Relaxed point defects in InTa7O19 (P-6c2)

Each is one defect in a periodic cell, named by the atoms that it adds and removes. Nearby atoms may have rearranged, and its site needn't be the most stable one. Unless it was free, the lattice is the bulk crystal's, which may come from another functional.

Ge in place of one In atom (GeIn5O114Ta42, charge +1), loosely relaxed in r2SCAN:
162
Lattice="9.2848 5.3606 0 0 10.7211 0 0 0 20.0108" pbc="T T T"
In 3.088 5.394 0.012
Ta 3.116 8.923 0.001
Ta 9.229 9.033 0.035
O 7.878 15.024 0.939
O 1.669 3.908 1.062
O 5.038 4.873 1.085
O 2.584 7.312 1.115
O 8.295 7.329 1.099
O 4.887 9.248 1.1
O 8.173 10.264 1.082
O 5.61 12.753 1.076
O 2.217 10.104 1.183
O 0.031 0.072 2.709
O 3.099 5.374 2.749
O 6.226 10.766 2.727
O 1.576 1.816 3.045
O 4.693 7.161 3.027
O 0.797 8.529 3.01
O 7.805 12.58 2.965
O 3.878 3.13 3.072
O 6.235 3.611 3.068
Ta 1.995 3.748 3.123
Ta 5.076 5.239 3.12
O 6.984 5.834 3.148
O 0.781 5.851 3.082
Ta 2.258 7.18 3.113
O 9.281 8.95 3.05
Ta 5.11 9.107 3.102
Ta 2.014 10.588 3.067
Ta 8.188 10.645 3.148
O 3.898 11.205 3.056
Ta 5.352 12.531 3.119
Ta 8.21 14.543 3.114
Ta 8.442 7.169 3.245
O 6.971 8.493 3.204
O 3.142 8.937 3.368
O 1.955 3.987 5.001
O 4.831 5.07 4.99
O 2.473 6.937 5.002
O 5.165 9.424 5.012
O 1.724 10.497 4.99
O 7.98 10.496 5.011
O 5.625 12.402 4.982
O 8.214 14.726 4.967
O 8.708 7.006 5.069
O 0.001 3.581 6.805
O 3.105 8.941 6.758
O 6.207 14.303 6.758
O 3.866 3.108 6.934
Ta 1.987 3.727 6.91
Ta 5.078 5.228 6.885
Ta 2.255 7.151 6.876
O 4.665 7.152 6.911
O 0.771 8.473 6.909
Ta 5.084 9.107 6.868
Ta 1.984 10.591 6.859
Ta 8.192 10.605 6.933
O 3.877 11.19 6.913
Ta 5.338 12.512 6.879
Ta 8.187 14.459 6.896
O 1.584 1.8 6.997
O 0.778 5.832 6.988
O 6.968 5.821 6.956
Ta 8.416 7.161 6.981
O 6.95 8.454 6.996
O 7.777 12.526 6.956
O 3.106 5.358 7.262
O 0.011 10.725 7.278
O 6.207 10.735 7.257
O 1.667 3.93 8.921
O 5.086 4.843 8.89
O 2.581 7.331 8.892
O 8.757 7.319 8.945
O 4.761 9.29 8.9
O 1.986 10.189 8.895
O 8.169 10.211 8.927
O 5.651 12.698 8.882
O 7.865 14.609 8.892
Ta 0.014 3.584 10.038
In 3.106 5.387 10.002
Ta 3.103 8.932 10.004
In 0.056 10.691 10.005
In 6.174 10.7 10.012
Ta 6.189 14.279 9.972
O 0.567 1.969 11.118
O 4.532 3.905 11.084
O 1.112 4.839 11.127
O 7.324 4.839 11.065
O 3.621 7.318 11.11
O 1.454 9.27 11.114
O 7.637 9.254 11.118
O 4.224 10.184 11.116
O 6.716 12.679 11.088
O 3.092 5.341 12.745
O 0.004 10.713 12.732
O 6.197 10.714 12.734
Ta 7.293 5.218 13.028
O 5.434 5.834 13.017
O 7.718 7.141 13.047
O 4.628 12.496 13.025
O 8.518 13.808 13.01
Ta 0.866 1.763 13.113
O 2.326 3.093 13.053
Ta 4.202 3.692 13.081
Ta 1.121 5.199 13.133
O 1.532 7.128 13.095
Ta 3.938 7.129 13.142
O 5.418 8.472 13.098
Ta 1.102 9.065 13.149
Ta 7.297 9.073 13.125
Ta 4.223 10.554 13.134
O 2.341 11.187 13.096
O 8.525 11.175 13.074
Ta 7.051 12.497 13.101
O 6.188 3.574 13.218
O 0.001 3.554 13.26
O 3.092 8.926 13.253
O 7.584 5.051 14.936
O 0.645 1.599 15.041
O 4.171 3.931 14.999
O 1.366 5.016 15.027
O 3.704 6.897 14.999
O 1.056 9.34 15.017
O 7.298 9.368 15.018
O 4.518 10.474 15.007
O 6.813 12.382 15.005
O 3.117 8.891 16.642
Ta 7.304 5.184 16.762
O 5.421 5.807 16.807
Ta 0.796 1.703 16.897
O 6.172 3.57 16.903
Ta 4.16 3.665 16.863
Ta 1.109 5.184 16.891
Ta 3.96 7.103 16.908
O 7.725 7.119 16.864
O 9.276 8.881 16.905
Ta 1.125 9.048 16.941
Ta 7.29 9.069 16.889
Ta 4.199 10.533 16.896
O 8.512 11.16 16.935
O 4.604 12.478 16.93
Ta 7.04 12.484 16.885
O 2.292 3.031 17.05
O 1.523 7.106 16.955
O 5.428 8.447 16.981
O 2.297 11.122 16.997
O 8.498 13.819 16.961
O 3.075 5.307 17.296
O 6.182 10.715 17.275
O 9.24 16.022 17.305
O 1.645 9.109 18.827
O 4.511 3.87 18.917
O 1.028 4.833 18.925
O 7.086 5.223 18.905
O 3.721 7.228 18.911
O 7.596 9.275 18.92
O 4.243 10.19 18.897
O 6.741 12.71 18.937
O 0.216 1.753 19.07
Ta 6.082 3.573 19.993
Ge 8.342 5.906 20.003
In 6.157 10.715 19.989

Ge in place of one In atom (GeIn5O114Ta42, charge -1), loosely relaxed in r2SCAN:
162
Lattice="9.2848 5.3606 0 0 10.7211 0 0 0 20.0108" pbc="T T T"
Ge 0.497 10.36 0.047
In 6.224 10.75 0.009
Ta 6.154 14.266 0.021
O 1.664 3.966 1.129
O 5.022 4.812 1.125
O 2.637 7.274 1.122
O 4.842 9.22 1.115
O 2.108 10.082 1.107
O 8.128 10.326 1.114
O 5.573 12.591 1.109
O 7.713 14.429 1.139
O 8.736 7.619 1.177
O 0.009 10.703 2.595
O 3.104 5.344 2.832
O 6.181 10.715 2.806
O 7.005 5.771 3.038
O 0.749 5.869 3.042
O 1.498 1.759 3.055
O 3.795 3.014 3.054
Ta 1.975 3.705 3.118
Ta 5.089 5.236 3.126
Ta 2.231 7.128 3.126
O 4.722 7.142 3.073
Ta 8.469 7.152 3.062
O 0.779 8.512 3.057
O 6.965 8.457 3.094
Ta 8.166 10.602 3.113
O 3.831 11.133 3.077
Ta 5.296 12.486 3.118
O 7.751 12.524 3.131
Ta 8.136 14.467 3.098
Ta 5.1 9.084 3.151
Ta 1.952 10.522 3.156
O 6.143 3.555 3.283
O 3.115 8.895 3.28
O 0.009 3.61 3.352
O 2.041 4.007 5.016
O 4.82 5.104 5.017
O 2.461 6.969 5.016
O 8.66 6.955 4.989
O 5.112 9.366 5.037
O 1.698 10.449 5.019
O 7.884 10.487 5.028
O 5.522 12.317 5.024
O 8.196 14.741 5.002
O 0.004 3.574 6.771
O 6.186 3.573 6.777
O 3.093 8.931 6.774
O 1.564 1.786 6.945
Ta 1.99 3.729 6.89
Ta 5.077 5.228 6.905
O 6.957 5.822 6.949
Ta 2.226 7.142 6.901
Ta 8.436 7.142 6.857
Ta 5.082 9.086 6.915
Ta 1.981 10.582 6.923
Ta 8.161 10.581 6.891
Ta 5.334 12.504 6.902
Ta 8.168 14.454 6.888
O 3.855 3.093 6.98
O 0.763 5.82 6.96
O 4.666 7.153 6.978
O 0.754 8.458 6.963
O 6.957 8.466 6.962
O 3.858 11.176 6.983
O 7.745 12.516 6.98
O 0 -0.001 7.268
O 3.096 5.361 7.286
O 6.187 10.719 7.31
O 1.662 3.895 8.908
O 5.076 4.85 8.911
O 2.544 7.334 8.911
O 8.752 7.327 8.895
O 4.749 9.264 8.925
O 1.969 10.206 8.911
O 8.168 10.201 8.917
O 5.653 12.694 8.923
O 7.844 14.648 8.906
Ta 6.191 3.578 10.021
In 3.088 5.334 10.007
In 9.252 5.38 10.012
Ta 3.092 8.932 10.007
Ta 9.28 8.925 10.001
In 6.205 10.731 10.005
O 0.515 1.964 11.109
O 4.53 3.902 11.095
O 1.113 4.837 11.09
O 7.31 4.835 11.116
O 3.637 7.33 11.086
O 1.428 9.276 11.099
O 7.616 9.261 11.103
O 4.204 10.21 11.102
O 6.738 12.69 11.108
O 3.092 5.361 12.696
O 9.279 5.358 12.733
O 6.182 10.719 12.732
O 2.309 3.117 13.04
O 1.527 7.154 13.02
O 5.421 8.458 13.026
O 8.53 11.198 13.038
Ta 0.84 1.779 13.14
Ta 4.193 3.719 13.128
Ta 1.122 5.21 13.114
O 5.431 5.82 13.052
Ta 3.96 7.134 13.089
O 7.722 7.141 13.076
Ta 1.111 9.077 13.097
Ta 7.291 9.069 13.113
Ta 4.206 10.583 13.109
O 2.326 11.191 13.057
O 4.609 12.509 13.054
Ta 7.051 12.492 13.125
O 8.512 13.841 13.08
Ta 7.317 5.196 13.158
O 3.095 8.934 13.235
O 9.277 8.94 13.239
O 6.183 14.288 13.244
O 0.616 1.602 15.012
O 4.137 4.007 14.988
O 1.391 5.144 14.984
O 7.587 5.1 15.024
O 3.725 6.976 14.972
O 1.085 9.379 14.998
O 7.248 9.364 14.992
O 4.466 10.46 14.997
O 6.825 12.31 14.998
O 9.269 8.982 16.682
O 6.157 14.27 16.664
O 3.124 8.932 16.757
Ta 0.817 1.798 16.929
O 2.303 3.114 16.894
Ta 4.182 3.7 16.905
Ta 1.118 5.24 16.894
Ta 7.314 5.176 16.946
O 5.442 5.831 16.917
Ta 3.962 7.121 16.852
O 1.55 7.183 16.915
O 5.442 8.441 16.932
Ta 1.137 9.124 16.867
Ta 7.293 9.065 16.888
Ta 4.222 10.575 16.883
Ta 7.061 12.516 16.895
O 7.769 7.137 16.976
O 2.295 11.145 16.964
O 8.556 11.265 16.955
O 4.561 12.494 16.966
O 8.507 13.889 16.962
O 3.095 5.367 17.213
O 6.195 10.726 17.196
O 0.004 10.72 17.385
O 0.599 2.237 18.84
O 7.055 4.707 18.833
O 4.412 3.872 18.902
O 1.161 4.961 18.901
O 3.725 7.264 18.901
O 1.574 9.159 18.923
O 7.617 9.338 18.885
O 4.285 10.16 18.9
O 6.67 12.662 18.879
Ta -0.001 3.631 19.999
In 3.09 5.31 19.999
Ta 3.263 8.827 20.003

Ge in place of one In atom (GeIn5O114Ta42, atomic moments summing to 0.8 μB), loosely relaxed in r2SCAN:
162
Lattice="9.2848 5.3606 0 0 10.7211 0 0 0 20.0108" pbc="T T T"
Ge 0.268 9.983 0.214
O 8.069 14.42 0.994
O 1.676 3.963 1.127
O 5.044 4.858 1.081
O 2.626 7.279 1.134
O 4.78 9.205 1.114
O 1.956 10.009 1.111
O 8.137 10.333 1.108
O 5.651 12.623 1.084
O 8.751 7.613 1.189
O 0.017 10.71 2.604
O 3.122 5.348 2.822
O 6.186 10.725 2.774
O 3.822 3.025 3.048
O 7.026 5.78 3.031
O 0.761 5.875 3.037
O 3.839 11.143 3.014
O 1.514 1.769 3.064
Ta 1.988 3.709 3.114
Ta 5.103 5.255 3.106
Ta 2.242 7.133 3.134
O 4.736 7.151 3.066
Ta 8.477 7.171 3.067
O 0.791 8.517 3.116
O 6.973 8.47 3.086
Ta 5.106 9.097 3.146
Ta 8.179 10.612 3.105
Ta 5.311 12.495 3.105
O 7.772 12.543 3.122
O 6.193 14.293 3.059
Ta 1.963 10.536 3.166
Ta 8.169 14.481 3.171
O 3.119 8.907 3.268
O 0.02 3.624 3.363
O 2.066 4.017 5.008
O 4.886 5.069 4.988
O 2.491 6.963 5.016
O 8.666 6.951 4.989
O 5.104 9.386 5.022
O 1.709 10.464 5.018
O 7.876 10.508 5.014
O 5.546 12.381 4.992
O 8.191 14.741 5.018
O 0.012 3.575 6.742
O 3.098 8.938 6.769
O 6.207 14.297 6.777
O 1.582 1.795 6.944
Ta 1.996 3.735 6.883
Ta 5.086 5.221 6.897
O 0.773 5.819 6.943
Ta 2.237 7.144 6.896
Ta 8.439 7.143 6.858
O 4.677 7.15 6.946
O 6.963 8.47 6.94
Ta 5.089 9.085 6.904
Ta 1.996 10.595 6.928
Ta 8.169 10.577 6.878
Ta 5.347 12.512 6.896
Ta 8.181 14.447 6.943
O 3.874 3.11 6.965
O 6.963 5.824 6.963
O 0.759 8.455 6.962
O 3.869 11.193 6.952
O 7.757 12.516 6.976
O 3.109 5.366 7.275
O 0.013 10.725 7.261
O 6.192 10.724 7.28
O 1.661 3.914 8.901
O 5.081 4.845 8.904
O 2.56 7.337 8.901
O 8.765 7.336 8.889
O 4.754 9.276 8.909
O 1.98 10.217 8.909
O 8.165 10.197 8.903
O 5.662 12.702 8.906
O 7.861 14.645 8.92
Ta 6.181 3.58 10.028
In 3.078 5.345 10.002
In 9.265 5.399 10.03
Ta 3.097 8.937 10.005
Ta 9.282 8.934 10.003
In 6.207 10.726 10.004
O 0.513 1.974 11.116
O 4.522 3.903 11.098
O 1.112 4.837 11.099
O 7.298 4.84 11.116
O 3.635 7.329 11.087
O 1.427 9.274 11.092
O 7.618 9.272 11.107
O 4.205 10.203 11.104
O 6.719 12.687 11.109
O 3.089 5.36 12.714
O 9.274 5.359 12.733
O 6.174 10.719 12.743
O 1.52 7.152 13.022
O 5.414 8.46 13.033
O 2.306 3.115 13.058
Ta 4.187 3.714 13.122
Ta 1.118 5.208 13.125
O 5.425 5.824 13.065
Ta 3.955 7.136 13.089
O 7.715 7.144 13.078
Ta 1.105 9.074 13.088
Ta 7.288 9.073 13.12
Ta 4.199 10.576 13.115
O 2.32 11.186 13.058
O 8.523 11.198 13.053
O 4.598 12.506 13.062
Ta 7.047 12.492 13.124
O 8.508 13.84 13.073
Ta 0.837 1.779 13.154
O 6.177 3.567 13.25
Ta 7.308 5.202 13.152
O 3.087 8.931 13.224
O 9.271 8.941 13.255
O 0.616 1.605 15.024
O 4.134 4.012 14.993
O 1.406 5.142 14.994
O 7.579 5.108 15.025
O 3.716 7.002 14.987
O 1.09 9.361 15.001
O 7.227 9.368 15.001
O 4.42 10.434 15.014
O 6.801 12.301 14.997
O 6.156 3.554 16.669
O 9.256 8.982 16.678
Ta 0.808 1.797 16.95
O 2.301 3.109 16.916
Ta 4.177 3.7 16.883
Ta 1.109 5.237 16.897
Ta 7.308 5.179 16.933
O 5.428 5.825 16.946
Ta 3.942 7.116 16.855
O 1.551 7.174 16.897
O 5.415 8.447 16.937
O 3.092 8.931 16.901
Ta 1.111 9.129 16.863
Ta 7.28 9.059 16.892
Ta 4.206 10.575 16.895
Ta 7.055 12.512 16.882
O 8.495 13.885 16.944
O 7.744 7.139 16.979
O 2.274 11.132 16.988
O 8.547 11.265 16.964
O 4.553 12.494 16.959
O 6.179 10.724 17.226
O 3.095 5.354 17.268
O 9.271 5.36 17.379
O 0.555 2.24 18.837
O 4.483 3.826 18.912
O 7.117 4.715 18.86
O 1.147 4.966 18.914
O 3.705 7.267 18.926
O 7.602 9.332 18.895
O 4.245 10.188 18.936
O 6.673 12.692 18.866
O 1.363 9.039 18.995
Ta 6.135 3.555 19.994
In 3.08 5.324 20.002
Ta 3.23 8.824 19.994
Ta 9.282 8.994 20
In 6.224 10.751 20.002

Ge in place of one In atom (GeIn5O114Ta42, charge +1), relaxed in HSE06:
162
Lattice="9.2848 5.3606 0 0 10.7211 0 0 0 20.0108" pbc="T T T"
In 3.089 5.398 0.024
Ta 3.118 8.922 0
Ta 9.22 9.035 0.035
O 7.874 15.053 0.936
O 1.652 3.927 1.075
O 5.026 4.862 1.096
O 2.603 7.312 1.124
O 8.298 7.327 1.11
O 4.891 9.271 1.11
O 8.17 10.255 1.087
O 5.621 12.764 1.079
O 2.237 10.099 1.187
O 0.037 0.069 2.749
O 3.1 5.376 2.79
O 6.229 10.771 2.762
O 1.578 1.816 3.046
O 4.699 7.159 3.039
O 0.801 8.534 3.017
O 7.808 12.582 2.968
O 3.877 3.133 3.083
O 6.237 3.614 3.075
Ta 1.993 3.744 3.127
Ta 5.081 5.243 3.127
O 0.782 5.856 3.084
Ta 2.258 7.187 3.116
O 9.28 8.953 3.069
Ta 5.116 9.106 3.104
Ta 2.023 10.59 3.068
O 3.9 11.21 3.068
Ta 5.348 12.538 3.12
Ta 8.21 14.546 3.12
O 6.99 5.829 3.152
Ta 8.441 7.171 3.246
O 6.968 8.49 3.202
Ta 8.195 10.654 3.152
O 3.149 8.938 3.35
O 1.946 3.968 5.003
O 4.854 5.075 4.993
O 2.455 6.967 5.006
O 5.149 9.399 5.017
O 1.755 10.5 4.993
O 8.003 10.502 5.012
O 5.607 12.422 4.982
O 8.21 14.706 4.967
O 8.692 7.03 5.071
O 0.001 3.582 6.821
O 6.208 3.583 6.767
O 3.105 8.943 6.776
O 3.865 3.107 6.93
Ta 1.987 3.724 6.908
Ta 5.08 5.229 6.885
O 6.967 5.822 6.947
Ta 2.253 7.156 6.878
O 4.663 7.15 6.914
O 0.768 8.472 6.917
Ta 5.083 9.105 6.868
Ta 1.989 10.594 6.855
Ta 8.197 10.608 6.93
O 3.881 11.191 6.914
Ta 5.338 12.516 6.877
Ta 8.187 14.458 6.898
O 1.589 1.8 6.998
O 0.777 5.835 6.986
Ta 8.412 7.164 6.98
O 6.946 8.449 6.998
O 7.779 12.526 6.957
O 0.011 0.006 7.243
O 3.105 5.358 7.23
O 6.21 10.736 7.227
O 1.664 3.94 8.917
O 5.08 4.831 8.885
O 2.591 7.328 8.891
O 8.773 7.315 8.938
O 4.759 9.302 8.9
O 1.978 10.181 8.892
O 8.162 10.201 8.92
O 5.664 12.702 8.877
O 7.858 14.621 8.887
Ta 0.014 3.584 10.038
In 3.107 5.386 10.002
Ta 3.103 8.931 10.005
In 0.064 10.686 10.006
In 6.174 10.7 10.012
Ta 6.189 14.279 9.972
O 0.554 1.97 11.122
O 4.538 3.914 11.089
O 1.115 4.825 11.13
O 7.334 4.828 11.071
O 3.609 7.314 11.109
O 1.458 9.279 11.116
O 7.645 9.266 11.121
O 4.232 10.176 11.116
O 6.706 12.677 11.09
O 3.092 5.338 12.774
O 0.003 10.711 12.763
O 6.197 10.715 12.764
O 2.326 3.091 13.049
Ta 7.288 5.219 13.029
O 5.436 5.839 13.016
O 4.625 12.495 13.024
O 8.521 13.804 13.008
Ta 0.867 1.764 13.111
Ta 4.202 3.685 13.083
Ta 1.117 5.197 13.134
O 1.533 7.125 13.093
Ta 3.94 7.13 13.142
O 7.715 7.141 13.053
O 5.419 8.475 13.094
Ta 7.298 9.07 13.125
Ta 4.219 10.553 13.132
O 2.34 11.189 13.088
O 8.526 11.176 13.078
Ta 7.054 12.499 13.103
O 0.001 3.552 13.25
O 6.187 3.572 13.201
O 3.091 8.925 13.234
Ta 1.102 9.059 13.153
O 7.557 5.054 14.935
O 0.66 1.613 15.04
O 4.176 3.906 14.999
O 1.341 5.022 15.027
O 3.718 6.923 14.994
O 1.069 9.312 15.015
O 7.304 9.345 15.015
O 4.484 10.474 15.003
O 6.825 12.399 15.003
O 3.121 8.884 16.66
Ta 7.3 5.183 16.76
O 5.422 5.811 16.811
Ta 0.794 1.702 16.888
O 6.169 3.57 16.892
Ta 4.155 3.654 16.86
Ta 1.102 5.183 16.89
O 1.521 7.102 16.945
Ta 3.964 7.096 16.906
O 7.732 7.117 16.862
O 9.274 8.877 16.903
Ta 1.13 9.04 16.94
Ta 7.289 9.063 16.883
Ta 4.195 10.529 16.893
O 8.51 11.16 16.925
O 4.601 12.475 16.93
Ta 7.043 12.488 16.881
O 2.292 3.027 17.049
O 5.432 8.443 16.971
O 2.295 11.116 16.989
O 8.499 13.817 16.961
O 6.181 10.713 17.235
O 3.073 5.301 17.263
O 9.245 16.018 17.264
O 1.659 9.096 18.823
O 4.518 3.875 18.914
O 1.021 4.82 18.922
O 7.09 5.225 18.895
O 3.704 7.212 18.902
O 7.598 9.291 18.911
O 4.254 10.174 18.889
O 6.72 12.716 18.925
O 0.191 1.743 19.072
Ta 6.079 3.579 19.992
Ge 8.312 5.925 20.004
In 6.152 10.714 19.98

Ge in place of one In atom (GeIn5O114Ta42, atomic moments summing to 0.8 μB), loosely relaxed in HSE06:
162
Lattice="9.2848 5.3606 0 0 10.7211 0 0 0 20.0108" pbc="T T T"
In 3.073 5.324 -0.001
Ge 0.29 9.937 0.221
O 8.095 14.412 0.986
O 1.673 3.977 1.129
O 5.033 4.843 1.084
O 2.639 7.274 1.138
O 4.777 9.195 1.117
O 1.952 9.985 1.117
O 8.126 10.336 1.114
O 5.657 12.616 1.085
O 8.751 7.633 1.188
O 0.023 10.716 2.64
O 6.186 10.724 2.806
O 3.123 5.347 2.851
O 3.824 3.025 3.043
O 7.031 5.778 3.025
O 0.762 5.883 3.038
O 3.84 11.144 3.013
O 1.515 1.771 3.067
Ta 1.991 3.707 3.116
Ta 5.11 5.254 3.106
Ta 2.241 7.136 3.136
O 4.74 7.145 3.068
Ta 8.481 7.177 3.064
O 0.794 8.519 3.116
O 6.973 8.467 3.086
Ta 5.109 9.091 3.148
Ta 8.182 10.621 3.106
Ta 5.311 12.497 3.103
O 7.772 12.544 3.114
O 6.199 14.293 3.053
Ta 1.969 10.535 3.173
Ta 8.171 14.483 3.171
O 0.023 3.631 3.338
O 3.122 8.905 3.255
O 2.051 3.992 5.008
O 4.913 5.071 4.983
O 2.477 6.984 5.016
O 8.653 6.977 4.988
O 5.097 9.361 5.021
O 1.737 10.466 5.018
O 7.907 10.505 5.014
O 5.535 12.401 4.987
O 8.183 14.722 5.013
O 0.013 3.574 6.759
O 3.099 8.939 6.782
O 6.21 14.298 6.789
O 1.586 1.794 6.943
Ta 1.997 3.734 6.881
Ta 5.091 5.221 6.891
O 0.776 5.818 6.944
Ta 2.237 7.147 6.894
O 4.679 7.149 6.939
Ta 8.438 7.145 6.852
O 6.962 8.469 6.935
Ta 5.09 9.081 6.902
Ta 2.003 10.6 6.931
Ta 8.174 10.578 6.875
Ta 5.348 12.516 6.891
Ta 8.184 14.444 6.94
O 3.875 3.11 6.96
O 6.964 5.826 6.96
O 0.756 8.45 6.956
O 3.871 11.196 6.953
O 7.759 12.515 6.962
O 3.112 5.366 7.243
O 0.015 10.725 7.229
O 6.194 10.724 7.245
O 1.658 3.924 8.899
O 5.077 4.836 8.897
O 2.574 7.337 8.898
O 8.776 7.333 8.889
O 4.75 9.285 8.906
O 1.976 10.207 8.904
O 8.158 10.187 8.901
O 5.676 12.7 8.901
O 7.858 14.655 8.912
Ta 6.181 3.581 10.026
In 3.076 5.344 9.997
In 9.261 5.404 10.036
Ta 3.099 8.939 10.004
Ta 9.281 8.932 10.003
In 6.209 10.727 10.003
O 0.498 1.972 11.124
O 4.527 3.915 11.102
O 1.121 4.824 11.105
O 7.304 4.826 11.12
O 3.622 7.331 11.095
O 1.431 9.288 11.1
O 7.623 9.286 11.115
O 4.21 10.191 11.112
O 6.707 12.687 11.114
O 3.088 5.361 12.744
O 9.272 5.358 12.766
O 6.172 10.719 12.779
O 1.516 7.154 13.031
O 5.415 8.459 13.04
O 2.304 3.116 13.073
Ta 4.184 3.709 13.12
Ta 1.114 5.209 13.129
O 5.425 5.827 13.071
Ta 3.957 7.137 13.088
O 7.714 7.143 13.083
Ta 1.106 9.071 13.088
Ta 7.287 9.069 13.125
Ta 4.193 10.576 13.118
O 2.319 11.189 13.063
O 8.523 11.201 13.057
O 4.594 12.504 13.065
Ta 7.049 12.494 13.125
O 8.509 13.842 13.084
Ta 0.835 1.781 13.164
O 6.175 3.566 13.238
Ta 7.303 5.201 13.157
O 3.086 8.93 13.214
O 9.269 8.942 13.25
O 0.624 1.625 15.029
O 4.145 3.988 14.99
O 1.378 5.145 14.996
O 7.549 5.11 15.027
O 3.729 7.021 14.987
O 1.1 9.344 15.005
O 7.237 9.343 15.004
O 4.394 10.435 15.018
O 6.815 12.328 14.995
O 6.15 3.551 16.688
O 9.251 8.988 16.694
Ta 3.939 7.119 16.85
O 2.297 3.11 16.917
Ta 4.171 3.695 16.874
Ta 1.106 5.243 16.899
Ta 7.299 5.179 16.932
O 5.425 5.828 16.941
O 1.553 7.176 16.899
O 5.412 8.449 16.934
O 3.088 8.932 16.906
Ta 1.109 9.131 16.859
Ta 7.275 9.056 16.893
Ta 4.2 10.574 16.895
Ta 7.057 12.513 16.877
O 8.492 13.891 16.939
Ta 0.804 1.804 16.954
O 7.74 7.141 16.983
O 2.268 11.131 16.994
O 8.55 11.278 16.965
O 4.542 12.491 16.953
O 3.095 5.355 17.234
O 6.178 10.726 17.19
O 9.264 5.363 17.354
O 0.55 2.265 18.833
O 4.476 3.823 18.905
O 7.088 4.704 18.853
O 1.161 4.967 18.907
O 3.703 7.266 18.926
O 7.607 9.353 18.888
O 4.256 10.169 18.931
O 6.658 12.69 18.858
O 1.368 9.029 18.997
Ta 6.116 3.553 19.978
Ta 3.244 8.814 19.998
Ta 9.282 9.002 20.003
In 6.231 10.759 20.001

Ge in place of one In atom (GeIn5O114Ta42, charge -1), loosely relaxed in HSE06:
162
Lattice="9.2848 5.3606 0 0 10.7211 0 0 0 20.0108" pbc="T T T"
Ge 0.502 10.365 0.041
In 6.222 10.749 0.011
Ta 6.149 14.262 0.023
O 1.658 3.977 1.132
O 5.014 4.8 1.132
O 2.651 7.271 1.124
O 4.839 9.221 1.116
O 2.105 10.071 1.111
O 8.123 10.324 1.118
O 5.584 12.587 1.114
O 7.688 14.438 1.149
O 8.75 7.625 1.183
O 0.009 10.706 2.629
O 6.181 10.715 2.838
O 3.103 5.343 2.86
O 7.006 5.772 3.038
O 0.748 5.87 3.042
O 1.496 1.757 3.06
O 3.79 3.01 3.054
Ta 1.974 3.7 3.117
Ta 5.093 5.239 3.126
Ta 2.228 7.132 3.125
O 4.722 7.139 3.073
Ta 8.467 7.158 3.065
O 0.779 8.513 3.056
O 6.965 8.454 3.091
Ta 8.169 10.603 3.114
O 3.832 11.13 3.078
Ta 5.292 12.49 3.118
O 7.751 12.522 3.12
Ta 8.134 14.463 3.094
Ta 5.1 9.08 3.151
Ta 1.958 10.521 3.157
O 0.01 3.612 3.338
O 6.14 3.557 3.275
O 3.115 8.894 3.261
O 2.03 3.984 5.013
O 4.844 5.109 5.014
O 2.443 6.988 5.012
O 8.644 6.977 4.986
O 5.101 9.342 5.032
O 1.724 10.449 5.015
O 7.908 10.489 5.025
O 5.506 12.334 5.022
O 8.187 14.716 4.996
O 0.004 3.574 6.775
O 6.186 3.573 6.78
O 3.092 8.931 6.78
O 1.565 1.782 6.931
Ta 1.988 3.725 6.885
Ta 5.082 5.228 6.898
O 6.957 5.823 6.939
Ta 2.224 7.146 6.895
Ta 8.434 7.146 6.853
O 6.955 8.464 6.944
Ta 5.082 9.082 6.909
Ta 1.985 10.582 6.919
Ta 8.165 10.582 6.884
Ta 5.331 12.508 6.896
Ta 8.166 14.45 6.878
O 3.852 3.091 6.97
O 0.763 5.821 6.951
O 4.667 7.151 6.965
O 0.751 8.455 6.95
O 3.857 11.175 6.974
O 7.744 12.513 6.954
O 0 -0.001 7.233
O 3.096 5.362 7.249
O 6.187 10.719 7.274
O 1.656 3.91 8.9
O 5.065 4.836 8.901
O 2.56 7.334 8.901
O 8.769 7.325 8.889
O 4.741 9.276 8.914
O 1.958 10.192 8.901
O 8.157 10.188 8.907
O 5.67 12.692 8.914
O 7.837 14.661 8.896
Ta 6.191 3.577 10.02
In 3.087 5.337 10.007
In 9.25 5.38 10.012
Ta 3.092 8.933 10.004
Ta 9.281 8.926 9.999
In 6.203 10.73 10.005
O 0.501 1.965 11.117
O 4.536 3.917 11.104
O 1.123 4.823 11.097
O 7.318 4.822 11.122
O 3.623 7.333 11.094
O 1.435 9.288 11.106
O 7.624 9.277 11.111
O 4.211 10.195 11.109
O 6.722 12.689 11.116
O 3.093 5.361 12.733
O 9.28 5.358 12.769
O 6.182 10.719 12.768
O 1.526 7.155 13.029
O 5.424 8.458 13.036
O 8.53 11.203 13.047
Ta 0.843 1.783 13.146
O 2.31 3.119 13.063
Ta 4.195 3.715 13.134
Ta 1.118 5.21 13.12
O 5.431 5.823 13.068
Ta 3.964 7.137 13.094
O 7.722 7.141 13.082
Ta 1.113 9.073 13.097
Ta 7.293 9.065 13.119
Ta 4.201 10.582 13.113
O 2.326 11.194 13.063
O 4.607 12.508 13.06
Ta 7.053 12.495 13.131
O 8.516 13.842 13.087
Ta 7.313 5.195 13.163
O 3.095 8.934 13.226
O 9.276 8.941 13.234
O 6.184 14.287 13.237
O 0.63 1.626 15.019
O 4.149 3.984 14.992
O 1.366 5.149 14.987
O 7.56 5.101 15.03
O 3.74 6.996 14.975
O 7.259 9.339 14.997
O 1.096 9.355 15
O 4.44 10.463 15.001
O 6.839 12.331 15.002
O 9.268 8.982 16.699
O 6.157 14.268 16.679
O 3.124 8.932 16.773
Ta 0.82 1.803 16.933
O 2.304 3.115 16.903
Ta 4.183 3.695 16.906
Ta 1.114 5.241 16.894
O 5.444 5.834 16.918
Ta 3.966 7.123 16.852
O 1.551 7.185 16.921
O 5.445 8.442 16.932
Ta 1.14 9.121 16.862
Ta 7.294 9.06 16.889
Ta 4.217 10.575 16.885
Ta 7.065 12.519 16.897
Ta 7.309 5.175 16.95
O 7.771 7.136 16.983
O 2.293 11.146 16.972
O 8.559 11.272 16.959
O 4.559 12.493 16.967
O 8.509 13.892 16.963
O 3.095 5.366 17.179
O 6.197 10.725 17.165
O 0.004 10.719 17.365
O 0.586 2.239 18.844
O 7.054 4.693 18.832
O 4.413 3.879 18.896
O 1.167 4.958 18.898
O 3.717 7.267 18.899
O 1.586 9.176 18.915
O 7.626 9.348 18.882
O 4.295 10.145 18.896
O 6.665 12.662 18.88
Ta 0.001 3.638 20.001
In 3.093 5.308 19.996
Ta 3.269 8.825 20.004
